Relaxed structures from a DFT study of a Si dangling bond (backed by two Si and one O) near the interface of HfO2 on Si(001)

They can include metastable forms and reference structures, such as a clean host or a free molecule. Learned potentials proposed many of the starting structures, and made any amorphous part.

A reaction's end (FH3Hf39O90Si104), relaxed in r2SCAN:
237
Lattice="10.8885 0 0 0 10.8885 0 -0.3885 -0.5417 31.6355" pbc="T T T"
O 1.335 9.347 0.157
O 1.196 4.145 0.272
Si 7.643 8.378 0.38
Si 0.164 10.476 0.397
Si 5.365 10.708 0.426
Si 2.41 3.07 0.537
Si 10.873 5.186 0.648
Si 7.45 3.176 0.729
Si 5.832 4.97 0.719
Si 2.397 8.215 0.682
Si 1.239 1.311 1.672
Si 9.33 9.474 1.69
Si 6.541 1.334 1.838
Si 9.307 4.022 1.92
Si 3.978 4.102 1.923
Si 6.699 6.791 1.891
Si 3.932 9.497 1.874
Si 1.144 6.744 1.964
Si 8.018 -0.022 3.105
Si 10.73 2.6 3.139
Si 2.554 0.013 3.169
Si 5.286 8.121 3.223
Si 10.632 8.149 3.196
Si 5.222 2.655 3.277
Si 2.59 5.44 3.267
Si 8.055 5.468 3.29
Si 9.358 1.301 4.535
Si 1.194 4.013 4.524
Si 1.16 9.521 4.514
Si 6.669 9.514 4.522
Si 3.878 1.314 4.621
Si 6.631 4.061 4.568
Si 3.915 6.803 4.618
Si 9.386 6.802 4.649
Si 5.294 -0.043 5.913
Si 10.702 -0.039 5.918
Si 2.528 2.693 5.947
Si 8.008 2.687 5.899
Si 5.272 5.414 5.947
Si 10.761 5.397 5.922
Si 2.521 8.167 5.914
Si 7.99 8.167 5.939
Si 1.165 1.33 7.284
Si 6.643 1.33 7.282
Si 3.903 4.054 7.307
Si 9.369 4.05 7.26
Si 1.205 6.773 7.3
Si 6.635 6.795 7.284
Si 3.912 9.501 7.267
Si 9.354 9.503 7.31
Si 2.552 -0.024 8.614
Si 10.711 2.701 8.64
Si 8.015 5.428 8.606
Si 5.255 8.135 8.637
Si 7.991 -0.025 8.668
Si 5.278 2.687 8.651
Si 2.558 5.42 8.68
Si 10.713 8.129 8.656
Si 3.888 1.323 10
Si 9.363 1.352 10.009
Si 1.177 4.047 10.026
Si 6.659 4.085 9.969
Si 3.934 6.779 10.033
Si 9.354 6.757 10.016
Si 1.214 9.502 9.984
Si 6.6 9.493 10.011
Si -0.13 -0.006 11.334
Si 8.017 2.753 11.339
Si 7.944 8.093 11.35
Si 5.225 -0.036 11.373
Si 2.54 2.678 11.381
Si 5.306 5.401 11.371
Si 10.721 5.413 11.399
Si 2.562 8.153 11.364
Si 6.581 1.428 12.618
Si 9.354 9.494 12.581
Si 3.928 4.038 12.711
Si 1.239 6.773 12.724
Si 1.197 1.327 12.786
Si 9.364 4.062 12.788
Si 6.623 6.739 12.798
Si 3.881 9.488 12.787
Si 7.986 0.045 13.802
Si 10.685 8.149 13.959
Si 5.255 2.694 14.113
Si 2.645 5.416 14.094
Si 5.22 8.09 14.142
Si 2.542 -0.028 14.191
Si -0.12 2.732 14.159
Si 7.995 5.382 14.193
Si 6.685 9.599 15.153
Si 9.257 1.315 15.288
Si 9.467 6.766 15.417
Si 1.116 9.423 15.428
Si 1.311 4.095 15.517
Si 3.962 1.308 15.563
Si 6.559 4.051 15.567
Si 3.918 6.731 15.639
Si 8.111 8.344 16.436
Si 10.326 10.601 16.566
Si 5.563 0 16.748
Si 7.659 2.321 16.695
Si 0.339 5.867 16.723
Si 1.98 7.625 16.659
Si 2.908 2.962 16.892
Si 5.131 5.211 17.108
O 9.177 9.487 17.202
O 6.657 1.147 17.292
O 6.973 7.653 17.327
O 4.026 4.018 17.569
F 8.394 3.022 17.941
O 10.585 0.428 18.026
O 5.022 9.915 17.969
H 2.164 8.058 18.062
O 0.004 5.423 18.238
O 2.345 2.314 18.283
O 5.73 5.756 18.532
Hf 5.977 7.995 19.041
Hf 9.23 10.228 19.317
O 7.72 8.975 19.409
Hf 0.997 1.392 19.469
O 1.675 10.289 19.541
O 3.91 7.889 19.573
Hf 3.68 9.999 19.707
O 10.586 2.832 19.816
O 8.574 6.139 19.844
O 8.084 0.888 19.893
O 4.335 1.06 19.935
O 5.981 3.008 20.041
Hf 10.111 4.844 19.967
Hf 3.948 3.165 20.217
O 10.115 8.736 20.308
O 2.484 4.553 20.488
Hf 6.838 4.943 20.451
O 5.49 9.719 20.626
O 8.515 3.78 20.713
O 6.518 7.12 20.748
O 10.49 0.368 20.789
Hf 6.25 0.889 20.785
O 2.094 1.963 21.075
O 4.818 5.055 21.054
Hf 3.339 6.612 21.136
Hf 8.384 7.842 21.173
Hf 9.212 2.004 21.396
O 0.343 5.274 21.541
Hf 0.861 9.575 21.481
O 1.524 7.641 21.579
O 2.953 10.067 21.635
O 7.625 9.896 21.889
O 7.309 1.933 22.196
O 4.057 2.874 22.247
Hf 1.659 3.808 22.285
O 4.422 7.664 22.33
O 9.14 6.35 22.42
O 6.898 4.945 22.502
O -0.219 2.822 22.573
O 5.244 0.461 22.652
Hf 3.201 0.864 22.75
Hf 5.701 9.109 22.758
O 3.036 5.434 22.933
O 10.191 8.737 22.855
Hf 0.163 6.764 22.999
Hf 5.018 4.529 23.228
O 7.419 7.963 23.248
O 1.082 -0.246 23.266
O 9.233 0.767 23.401
O 2.046 2.26 23.687
Hf 8.626 9.757 23.719
Hf 7.84 6.01 24.021
Hf 0.217 1.478 24.097
Hf 6.784 1.489 24.105
O 0.867 5.043 24.061
O 1.642 7.732 24.346
O 5.986 3.25 24.415
O 6.681 10.355 24.439
O 3.307 -0.253 24.499
O 5.73 5.995 24.519
O 9.94 6.658 24.841
O 4.973 8.591 24.757
Hf 2.622 5.996 24.951
O 3.668 4.244 25.093
O 8.552 4.421 25.217
Hf 1.665 9.577 25.271
O 0.26 2.863 25.548
O 5.133 1.335 25.598
O 8.874 9.619 25.709
O 0.736 0.4 25.804
O 8.004 1.517 25.767
Hf 10.523 4.806 25.771
O 7.658 7.046 25.846
Hf 4.791 10.274 25.901
Hf 5.681 7.256 26.101
Hf 4.392 2.999 26.407
O 1.417 5.663 26.549
O 3.666 6.835 26.491
Hf 9.417 7.773 26.574
O 0.359 8.707 26.737
O 3.062 9.488 26.793
Hf 7.806 3.291 26.852
O 5.947 4.192 26.9
O 6.238 9.2 27.054
Hf 8.019 -0.133 27.313
O 2.519 2.697 27.347
Hf 0.49 1.829 27.368
O 9.782 3.384 27.362
O 9.9 5.993 27.514
O 4.503 0.325 27.944
O 9.829 0.498 27.869
O 7.103 1.702 28.019
Hf 2.342 6.673 28.121
O 6.127 6.734 28.116
O 8.905 8.9 28.219
O 1.443 0.223 28.558
O 7.834 4.326 28.747
O 3.684 5.293 28.681
Hf -0.061 9.723 28.693
O 4.743 2.954 28.771
Hf 3.132 9.933 28.814
Hf 5.866 4.892 28.884
Hf 10.099 4.629 29.023
O 1.65 8.465 29.007
O 0.541 2.979 29.097
O 6.946 -0.441 29.194
Hf 2.517 3.624 29.158
O 1.209 5.372 29.186
O 4.39 8.445 29.248
Hf 6.373 8.482 29.18
Hf 5.644 1.168 29.281
O 7.495 7.354 30.491
O 10.212 10.241 30.518
O 4.433 -0.032 30.649
O 2.787 2.429 30.741
O 5.364 4.867 30.801
H 7.273 2.296 30.885
O 9.776 5.121 30.917
H 2.661 6.993 31.164
O 6.094 9.017 31.58

A reaction's end (FH4Hf39O90Si104, net moment 1 μB), relaxed in HSE06:
238
Lattice="10.8885 0 0 0 10.8885 0 -0.3885 -0.5417 31.6355" pbc="T T T"
O 1.328 9.345 0.184
O 1.185 4.134 0.304
Si 7.636 8.387 0.395
Si 0.164 10.478 0.409
Si 5.368 10.716 0.442
Si 2.404 3.068 0.558
Si 5.833 4.966 0.738
Si 10.869 5.182 0.664
Si 2.391 8.219 0.709
Si 7.445 3.176 0.767
Si 1.235 1.308 1.69
Si 9.327 9.476 1.7
Si 6.537 1.331 1.865
Si 9.305 4.024 1.94
Si 3.976 4.099 1.937
Si 6.694 6.793 1.902
Si 3.93 9.503 1.888
Si 1.139 6.74 1.98
Si 8.015 -0.028 3.119
Si 2.549 0.011 3.183
Si 10.725 2.595 3.152
Si 5.279 8.119 3.232
Si 10.623 8.145 3.204
Si 5.213 2.651 3.291
Si 2.586 5.434 3.278
Si 8.047 5.468 3.3
Si 9.354 1.295 4.545
Si 1.19 4.006 4.532
Si 1.154 9.513 4.519
Si 6.665 9.506 4.529
Si 3.871 1.308 4.633
Si 6.625 4.056 4.573
Si 3.91 6.797 4.625
Si 9.38 6.798 4.657
Si 5.287 -0.054 5.915
Si 10.696 -0.049 5.922
Si 7.999 2.677 5.901
Si 5.265 5.405 5.949
Si 10.755 5.389 5.923
Si 2.513 8.158 5.916
Si 7.983 8.158 5.945
Si 2.52 2.685 5.954
Si 1.158 1.319 7.284
Si 6.636 1.317 7.281
Si 3.897 4.043 7.308
Si 9.362 4.039 7.256
Si 1.198 6.761 7.3
Si 6.629 6.782 7.284
Si 3.905 9.488 7.266
Si 9.347 9.492 7.311
Si 2.545 -0.038 8.608
Si 5.269 2.67 8.647
Si 10.702 2.689 8.633
Si 8.007 5.41 8.6
Si 5.248 8.121 8.631
Si 7.982 -0.04 8.665
Si 2.55 5.405 8.676
Si 10.704 8.114 8.652
Si 3.88 1.304 9.995
Si 9.353 1.34 9.997
Si 1.168 4.029 10.017
Si 6.653 4.063 9.96
Si 9.347 6.736 10.005
Si 3.93 6.761 10.023
Si 1.205 9.488 9.973
Si 6.592 9.474 10.006
Si 10.746 -0.02 11.315
Si 8.009 2.732 11.331
Si 2.557 8.136 11.343
Si 7.933 8.063 11.336
Si 5.221 -0.052 11.365
Si 2.527 2.656 11.37
Si 5.294 5.374 11.355
Si 10.71 5.391 11.387
Si 6.572 1.412 12.612
Si 9.338 9.479 12.55
Si 3.921 4.008 12.696
Si 1.233 6.755 12.696
Si 1.179 1.307 12.772
Si 9.353 4.041 12.777
Si 6.617 6.697 12.781
Si 3.874 9.467 12.768
Si 7.975 0.019 13.786
Si 10.683 8.144 13.911
Si -0.141 2.707 14.149
Si 5.258 2.681 14.109
Si 2.635 5.395 14.059
Si 5.21 8.052 14.104
Si 2.529 -0.05 14.163
Si 7.978 5.338 14.188
Si 6.67 9.554 15.12
Si 9.233 1.29 15.278
Si 9.464 6.765 15.347
Si 1.108 9.398 15.397
Si 3.949 1.28 15.528
Si 1.314 4.07 15.485
Si 6.582 3.983 15.595
Si 3.921 6.688 15.598
Si 8.118 8.332 16.414
Si 10.327 10.582 16.543
Si 0.35 5.875 16.638
Si 1.999 7.606 16.62
Si 5.51 -0.075 16.708
Si 7.645 2.219 16.751
Si 2.912 2.941 16.862
Si 5.137 5.184 17.086
O 9.177 9.474 17.184
O 6.606 1.028 17.279
O 6.999 7.66 17.335
O 4.021 3.999 17.542
F 8.391 4.733 17.673
H 9.286 5.118 17.732
O 4.962 9.86 17.941
O 10.599 0.401 18.005
H 2.183 8.023 18.027
O -0.194 5.431 18.122
O 2.328 2.298 18.242
O 5.686 5.776 18.511
Hf 5.967 8.002 19.021
Hf 9.222 10.239 19.294
Hf 0.995 1.4 19.45
O 7.711 8.994 19.418
O 1.676 10.305 19.546
O 3.898 7.907 19.584
Hf 3.681 10.014 19.711
O 10.578 2.85 19.773
O 8.092 0.912 19.882
O 4.348 1.075 19.94
O 8.63 6.183 19.932
Hf 10.124 4.852 20.005
O 5.987 3.029 20.055
Hf 3.959 3.184 20.223
O 10.104 8.771 20.315
Hf 6.842 4.967 20.441
O 2.489 4.575 20.482
O 5.487 9.735 20.622
O 8.533 3.803 20.705
O 6.523 7.119 20.714
O 10.489 0.391 20.768
Hf 6.26 0.885 20.788
O 2.097 1.988 21.052
O 4.824 5.071 21.055
Hf 3.346 6.634 21.142
Hf 8.38 7.859 21.176
Hf 9.216 2.01 21.387
Hf 0.856 9.596 21.477
O 0.357 5.292 21.555
O 1.52 7.663 21.584
O 2.95 10.086 21.636
O 7.596 9.943 21.907
O 7.322 1.939 22.194
O 4.034 2.909 22.249
Hf 1.681 3.822 22.291
O 4.435 7.681 22.329
O -0.205 2.832 22.55
O 6.906 4.977 22.492
O 9.154 6.386 22.459
O 5.239 0.49 22.652
Hf 3.193 0.881 22.744
Hf 5.692 9.138 22.77
O 3.045 5.457 22.938
O 10.192 8.767 22.863
Hf 0.171 6.792 23.017
Hf 5.028 4.559 23.225
O 7.415 7.989 23.234
O 1.092 -0.218 23.259
O 9.246 0.781 23.398
O 2.046 2.276 23.682
Hf 8.616 9.777 23.719
Hf 7.846 6.028 24.03
Hf 0.218 1.5 24.092
Hf 6.772 1.51 24.103
O 0.878 5.065 24.071
O 5.986 3.268 24.398
O 1.646 7.75 24.356
O 6.67 10.377 24.446
O 3.317 -0.239 24.494
O 5.745 6.011 24.525
O 4.978 8.604 24.766
O 9.954 6.672 24.861
Hf 2.625 6.011 24.958
O 3.679 4.268 25.096
O 8.559 4.442 25.231
Hf 1.672 9.601 25.27
O 0.257 2.877 25.548
O 5.127 1.36 25.603
O 8.867 9.632 25.708
O 0.744 0.425 25.794
O 7.99 1.532 25.769
Hf 10.53 4.823 25.781
O 7.665 7.073 25.842
Hf 4.799 10.292 25.9
Hf 5.689 7.272 26.111
Hf 4.388 3.019 26.414
O 3.672 6.847 26.499
O 1.427 5.679 26.559
Hf 9.427 7.791 26.576
O 0.355 8.742 26.733
O 3.068 9.511 26.786
Hf 7.818 3.3 26.864
O 5.956 4.186 26.914
O 6.234 9.203 27.06
Hf 8.032 -0.124 27.321
Hf 0.499 1.843 27.365
O 2.526 2.711 27.355
O 9.797 3.406 27.366
O 9.912 6.011 27.523
O 9.842 0.512 27.868
O 4.52 0.325 27.95
O 7.127 1.706 28.037
Hf 2.357 6.673 28.131
O 6.129 6.737 28.124
O 8.921 8.922 28.218
O 1.453 0.232 28.554
O 7.842 4.333 28.749
O 3.695 5.288 28.687
Hf -0.051 9.739 28.695
O 4.751 2.951 28.781
Hf 3.138 9.942 28.803
Hf 5.871 4.889 28.897
Hf 10.111 4.641 29.031
O 1.659 8.473 28.993
O 0.549 2.991 29.093
O 6.953 -0.442 29.192
Hf 2.522 3.627 29.174
O 1.225 5.374 29.195
Hf 6.367 8.487 29.186
Hf 5.661 1.167 29.286
O 4.387 8.454 29.25
O 7.484 7.37 30.505
O 10.233 10.246 30.527
O 4.456 -0.019 30.662
O 2.773 2.438 30.761
O 5.378 4.844 30.815
H 7.269 2.294 30.924
O 9.788 5.113 30.927
H 2.653 7.002 31.189
O 6.092 9.025 31.602

A reaction's end (FH4Hf39O90Si104, net moment 1 μB), relaxed in HSE06:
238
Lattice="10.8885 0 0 0 10.8885 0 -0.3885 -0.5417 31.6355" pbc="T T T"
O 1.331 9.349 0.191
O 1.18 4.137 0.31
Si 7.636 8.393 0.404
Si 0.163 10.48 0.408
Si 5.369 10.721 0.449
Si 2.401 3.074 0.561
Si 5.829 4.972 0.742
Si 10.865 5.188 0.663
Si 2.392 8.222 0.717
Si 7.441 3.183 0.774
Si 1.23 1.315 1.69
Si 9.326 9.484 1.706
Si 6.532 1.34 1.872
Si 9.3 4.034 1.943
Si 3.97 4.107 1.942
Si 6.689 6.801 1.907
Si 3.928 9.511 1.894
Si 1.133 6.746 1.983
Si 8.012 -0.018 3.124
Si 2.544 0.02 3.185
Si 10.721 2.604 3.152
Si 5.275 8.128 3.237
Si 10.619 8.153 3.209
Si 5.208 2.66 3.297
Si 2.58 5.443 3.282
Si 8.043 5.478 3.304
Si 9.349 1.308 4.547
Si 1.182 4.015 4.536
Si 1.149 9.525 4.522
Si 6.659 9.517 4.534
Si 3.863 1.319 4.638
Si 6.619 4.068 4.576
Si 3.903 6.809 4.628
Si 9.372 6.809 4.663
Si 5.28 -0.042 5.92
Si 10.69 -0.036 5.923
Si 7.994 2.691 5.903
Si 10.746 5.399 5.928
Si 2.507 8.171 5.919
Si 2.512 2.696 5.958
Si 5.258 5.418 5.951
Si 7.975 8.17 5.95
Si 1.149 1.33 7.289
Si 6.63 1.334 7.28
Si 3.889 4.058 7.309
Si 9.35 4.054 7.264
Si 1.192 6.775 7.299
Si 6.617 6.797 7.289
Si 3.896 9.501 7.271
Si 9.34 9.508 7.311
Si 2.535 -0.026 8.615
Si 5.263 2.687 8.644
Si 10.693 2.703 8.636
Si 7.992 5.427 8.609
Si 5.236 8.134 8.639
Si 10.697 8.128 8.649
Si 7.975 -0.022 8.665
Si 2.544 5.424 8.677
Si 3.876 1.323 9.989
Si 9.345 1.354 10.001
Si 1.16 4.05 10.013
Si 6.628 4.085 9.97
Si 3.915 6.777 10.037
Si 9.337 6.759 10.004
Si 1.196 9.493 9.979
Si 6.583 9.495 10.003
Si 10.738 -0.013 11.315
Si 7.995 2.752 11.324
Si 7.925 8.091 11.333
Si 5.208 -0.037 11.363
Si 2.524 2.679 11.357
Si 5.272 5.397 11.382
Si 10.704 5.415 11.38
Si 2.542 8.145 11.365
Si 6.56 1.431 12.602
Si 9.327 9.495 12.561
Si 1.189 1.321 12.744
Si 3.876 4.03 12.723
Si 1.208 6.764 12.726
Si 9.346 4.066 12.755
Si 6.612 6.736 12.783
Si 3.865 9.486 12.776
Si 7.956 0.037 13.783
Si 10.663 8.161 13.938
Si -0.14 2.717 14.086
Si 5.24 2.701 14.094
Si 2.594 5.412 14.113
Si 5.2 8.076 14.118
Si 2.533 -0.014 14.165
Si 7.996 5.387 14.172
Si 6.662 9.586 15.132
Si 9.247 1.313 15.239
Si 9.459 6.782 15.4
Si 1.101 9.442 15.388
Si 3.966 1.305 15.538
Si 6.554 4.061 15.532
Si 3.903 6.719 15.62
Si 1.103 3.923 15.754
Si 8.104 8.361 16.419
Si 10.317 -0.274 16.541
Si 7.653 2.322 16.643
Si 1.997 7.671 16.623
Si 5.556 -0.002 16.725
Si 0.342 5.957 16.737
H 0.191 3.271 16.824
Si 2.95 2.941 16.91
Si 5.145 5.223 17.087
O 6.655 1.148 17.238
O 9.168 9.506 17.178
O 6.972 7.688 17.323
O 4.057 4.026 17.531
F 8.374 3.017 17.894
O 10.602 0.421 18.004
H 2.206 8.116 18.017
O 5.015 9.944 17.965
O 2.466 2.294 18.335
O 0.022 5.569 18.267
O 5.739 5.769 18.507
Hf 5.986 7.999 19.048
Hf 9.244 10.231 19.302
Hf 1.015 1.403 19.45
O 7.736 8.975 19.418
O 1.689 10.303 19.537
O 3.917 7.894 19.57
Hf 3.691 10.003 19.715
O 10.616 2.854 19.797
O 8.099 0.88 19.899
O 8.586 6.139 19.863
O 4.358 1.049 19.997
Hf 10.134 4.86 19.958
O 5.988 3.005 20.062
Hf 3.96 3.154 20.225
O 10.121 8.752 20.308
O 2.498 4.551 20.497
Hf 6.85 4.937 20.463
O 5.501 9.706 20.625
O 8.538 3.782 20.699
O 6.533 7.11 20.739
O 10.508 0.384 20.762
Hf 6.272 0.865 20.811
O 2.097 1.962 21.072
O 4.828 5.056 21.056
Hf 3.346 6.61 21.136
Hf 8.394 7.841 21.17
Hf 9.227 2.011 21.384
O 0.351 5.275 21.544
Hf 0.866 9.58 21.475
O 1.526 7.645 21.579
O 2.954 10.064 21.634
O 7.609 9.907 21.906
O 7.333 1.923 22.21
O 4.047 2.883 22.256
Hf 1.669 3.805 22.285
O 4.43 7.661 22.325
O 9.148 6.356 22.428
O 6.907 4.937 22.509
O -0.207 2.817 22.567
O 5.251 0.459 22.666
Hf 3.204 0.864 22.741
O 10.191 8.739 22.847
Hf 5.704 9.102 22.77
O 3.044 5.442 22.934
Hf 0.169 6.768 23.001
Hf 5.02 4.535 23.228
O 7.426 7.963 23.243
O 1.094 -0.247 23.264
O 9.259 0.753 23.398
O 2.052 2.254 23.682
Hf 8.626 9.757 23.719
Hf 7.849 6.009 24.027
Hf 0.226 1.476 24.093
Hf 6.774 1.487 24.114
O 0.876 5.048 24.064
O 1.641 7.733 24.349
O 5.962 3.24 24.421
O 6.687 10.354 24.449
O 3.32 -0.261 24.496
O 5.75 5.989 24.524
O 9.946 6.65 24.845
O 4.987 8.581 24.765
Hf 2.621 5.999 24.95
O 3.674 4.256 25.088
O 8.559 4.419 25.23
Hf 1.675 9.582 25.266
O 0.262 2.857 25.549
O 5.137 1.327 25.614
O 8.878 9.611 25.709
O 0.751 0.403 25.799
O 7.998 1.515 25.771
Hf 10.53 4.801 25.774
O 7.668 7.046 25.847
Hf 4.8 10.265 25.901
Hf 5.693 7.246 26.111
Hf 4.401 3.005 26.393
O 3.672 6.829 26.493
O 1.425 5.662 26.551
Hf 9.431 7.77 26.572
O 0.362 8.716 26.736
O 3.071 9.487 26.789
Hf 7.821 3.284 26.869
O 5.958 4.173 26.916
O 6.239 9.181 27.06
Hf 8.037 -0.141 27.317
O 2.537 2.693 27.348
Hf 0.506 1.825 27.364
O 9.8 3.386 27.367
O 9.915 5.99 27.517
O 9.847 0.492 27.866
O 4.523 0.303 27.953
O 7.131 1.69 28.035
Hf 2.352 6.656 28.121
O 6.13 6.721 28.128
O 8.925 8.9 28.215
O 1.456 0.214 28.557
O 3.697 5.276 28.683
Hf -0.049 9.72 28.693
O 4.756 2.937 28.788
O 7.843 4.317 28.751
Hf 3.14 9.923 28.802
Hf 5.87 4.873 28.9
Hf 10.118 4.624 29.028
O 1.663 8.453 28.996
O 0.558 2.975 29.09
O 6.96 -0.457 29.19
Hf 2.532 3.611 29.165
O 1.228 5.357 29.19
Hf 6.375 8.474 29.183
Hf 5.663 1.151 29.282
O 4.399 8.449 29.265
O 7.487 7.372 30.517
O 10.232 10.235 30.525
O 4.46 -0.016 30.67
O 2.773 2.439 30.768
O 5.375 4.845 30.818
H 7.269 2.3 30.933
O 9.789 5.112 30.921
H 2.656 7.002 31.201
O 6.096 9.032 31.619

A reaction's end (FH3Hf39O90Si104), relaxed in HSE06:
237
Lattice="10.8885 0 0 0 10.8885 0 -0.3885 -0.5417 31.6355" pbc="T T T"
O 1.338 9.356 0.187
O 1.187 4.139 0.309
Si 7.64 8.393 0.403
Si 0.167 10.483 0.408
Si 5.372 10.721 0.449
Si 2.406 3.075 0.56
Si 5.835 4.973 0.741
Si 10.871 5.189 0.663
Si 2.396 8.226 0.714
Si 7.448 3.184 0.772
Si 1.235 1.316 1.691
Si 9.331 9.484 1.705
Si 6.539 1.341 1.87
Si 9.306 4.035 1.944
Si 3.977 4.108 1.94
Si 6.696 6.801 1.906
Si 3.933 9.512 1.895
Si 1.139 6.749 1.981
Si 8.02 -0.016 3.123
Si 2.551 0.021 3.186
Si 10.728 2.606 3.154
Si 5.283 8.129 3.238
Si 10.627 8.155 3.209
Si 5.216 2.662 3.296
Si 2.588 5.445 3.28
Si 8.05 5.479 3.304
Si 9.357 1.308 4.549
Si 1.192 4.018 4.535
Si 1.156 9.526 4.523
Si 6.668 9.519 4.533
Si 3.872 1.321 4.637
Si 6.627 4.069 4.577
Si 3.911 6.81 4.628
Si 9.381 6.81 4.662
Si 5.29 -0.039 5.919
Si 10.699 -0.035 5.926
Si 8.002 2.693 5.905
Si 10.757 5.402 5.928
Si 2.516 8.172 5.92
Si 7.985 8.173 5.95
Si 2.523 2.7 5.957
Si 5.267 5.419 5.953
Si 1.16 1.334 7.288
Si 6.638 1.335 7.284
Si 3.899 4.059 7.312
Si 9.364 4.055 7.262
Si 1.2 6.777 7.303
Si 6.629 6.799 7.287
Si 3.907 9.504 7.269
Si 9.349 9.509 7.315
Si 2.547 -0.021 8.612
Si 10.704 2.704 8.639
Si 8.01 5.43 8.604
Si 5.248 8.138 8.636
Si 7.985 -0.02 8.668
Si 5.273 2.689 8.65
Si 2.553 5.424 8.68
Si 10.707 8.132 8.655
Si 3.882 1.324 9.995
Si 9.357 1.355 10.005
Si 1.17 4.048 10.02
Si 6.653 4.087 9.964
Si 3.928 6.782 10.029
Si 9.348 6.758 10.011
Si 1.208 9.505 9.979
Si 6.593 9.496 10.006
Si -0.137 -0.005 11.325
Si 8.011 2.755 11.331
Si 7.936 8.094 11.338
Si 5.218 -0.035 11.366
Si 2.532 2.677 11.369
Si 5.299 5.402 11.362
Si 10.714 5.413 11.39
Si 2.554 8.155 11.355
Si 6.575 1.43 12.605
Si 9.345 9.493 12.566
Si 3.919 4.036 12.693
Si 1.232 6.773 12.71
Si 1.19 1.327 12.773
Si 9.357 4.063 12.777
Si 6.617 6.74 12.784
Si 3.874 9.489 12.776
Si 7.977 0.042 13.785
Si 10.675 8.147 13.94
Si -0.128 2.731 14.143
Si 5.246 2.695 14.091
Si 2.635 5.413 14.072
Si 5.212 8.088 14.124
Si 2.533 -0.029 14.175
Si 7.988 5.385 14.175
Si 6.675 9.598 15.137
Si 9.252 1.31 15.267
Si 9.458 6.769 15.398
Si 1.105 9.419 15.406
Si 3.954 1.309 15.538
Si 1.303 4.095 15.495
Si 6.548 4.055 15.54
Si 3.909 6.723 15.61
Si 8.105 8.349 16.42
Si 1.972 7.616 16.626
Si 10.318 10.596 16.553
Si 5.551 0.004 16.728
Si 7.648 2.32 16.656
Si 0.328 5.863 16.701
Si 2.9 2.961 16.867
Si 5.12 5.21 17.086
O 9.168 9.489 17.188
O 6.647 1.151 17.253
O 6.97 7.67 17.318
O 4.017 4.018 17.532
F 8.383 3.016 17.899
O 10.586 0.413 18.014
H 2.174 8.045 18.027
O 5.013 9.933 17.959
O 2.332 2.305 18.247
O -0.012 5.421 18.213
O 5.716 5.758 18.506
Hf 5.979 7.992 19.035
Hf 9.23 10.223 19.308
O 7.726 8.964 19.411
Hf 1.003 1.391 19.454
O 1.682 10.294 19.536
O 3.912 7.898 19.569
Hf 3.688 10.006 19.707
O 10.59 2.828 19.811
O 8.085 0.876 19.901
O 8.581 6.13 19.856
O 4.339 1.065 19.951
Hf 10.116 4.837 19.952
O 5.981 3.005 20.064
Hf 3.953 3.169 20.238
O 10.113 8.741 20.31
O 2.493 4.562 20.495
Hf 6.844 4.938 20.463
O 5.496 9.724 20.621
O 8.523 3.775 20.705
O 6.523 7.107 20.732
O 10.497 0.368 20.772
Hf 6.253 0.887 20.795
O 2.1 1.977 21.059
O 4.824 5.055 21.061
Hf 3.344 6.616 21.136
Hf 8.382 7.837 21.169
Hf 9.219 2 21.389
O 0.34 5.272 21.534
Hf 0.86 9.575 21.474
O 1.524 7.641 21.577
O 2.949 10.072 21.628
O 7.62 9.886 21.897
O 7.322 1.919 22.208
O 4.05 2.881 22.256
Hf 1.657 3.811 22.283
O 4.428 7.668 22.324
O 9.142 6.356 22.428
O 6.901 4.938 22.51
O -0.215 2.817 22.568
O 5.242 0.462 22.654
Hf 3.195 0.862 22.745
Hf 5.704 9.11 22.763
O 3.04 5.443 22.933
O 10.196 8.738 22.854
Hf 0.162 6.765 22.997
Hf 5.016 4.536 23.233
O 7.42 7.958 23.245
O 1.093 -0.243 23.261
O 9.253 0.753 23.398
O 2.044 2.259 23.676
Hf 8.625 9.753 23.717
Hf 7.845 6.008 24.028
Hf 0.221 1.478 24.093
Hf 6.771 1.487 24.113
O 0.871 5.047 24.06
O 1.638 7.733 24.347
O 5.957 3.24 24.424
O 6.684 10.354 24.433
O 3.315 -0.259 24.496
O 5.745 5.99 24.526
O 9.942 6.649 24.844
O 4.985 8.584 24.764
Hf 2.618 6.001 24.949
O 3.67 4.257 25.089
O 8.556 4.417 25.229
Hf 1.67 9.581 25.266
O 0.262 2.858 25.548
O 5.134 1.325 25.612
O 8.87 9.609 25.708
O 0.746 0.403 25.797
O 7.994 1.513 25.77
Hf 10.526 4.801 25.774
O 7.665 7.043 25.849
Hf 4.794 10.265 25.903
Hf 5.691 7.25 26.111
Hf 4.401 3.006 26.392
O 1.422 5.663 26.549
O 3.669 6.831 26.492
Hf 9.428 7.77 26.572
O 0.358 8.717 26.733
O 3.066 9.489 26.788
Hf 7.82 3.283 26.87
O 5.958 4.174 26.915
O 6.237 9.184 27.058
Hf 8.034 -0.141 27.319
O 2.536 2.693 27.347
Hf 0.505 1.825 27.364
O 9.799 3.386 27.366
O 9.913 5.989 27.516
O 9.845 0.493 27.866
O 4.52 0.303 27.954
O 7.13 1.69 28.036
Hf 2.352 6.656 28.121
O 6.128 6.723 28.128
O 8.924 8.901 28.215
O 1.453 0.215 28.556
O 3.696 5.276 28.682
Hf -0.051 9.721 28.694
O 4.755 2.938 28.785
O 7.843 4.318 28.75
Hf 3.138 9.924 28.804
Hf 5.87 4.875 28.899
Hf 10.117 4.625 29.028
O 1.66 8.454 28.993
O 0.557 2.975 29.09
O 6.957 -0.457 29.19
Hf 2.531 3.611 29.164
O 1.227 5.357 29.188
Hf 6.371 8.474 29.185
Hf 5.66 1.152 29.283
O 4.395 8.448 29.262
O 7.488 7.372 30.515
O 10.233 10.237 30.525
O 4.461 -0.018 30.669
O 2.776 2.438 30.765
O 5.379 4.846 30.817
H 7.276 2.3 30.931
O 9.793 5.111 30.921
H 2.66 7.006 31.197
O 6.098 9.031 31.615
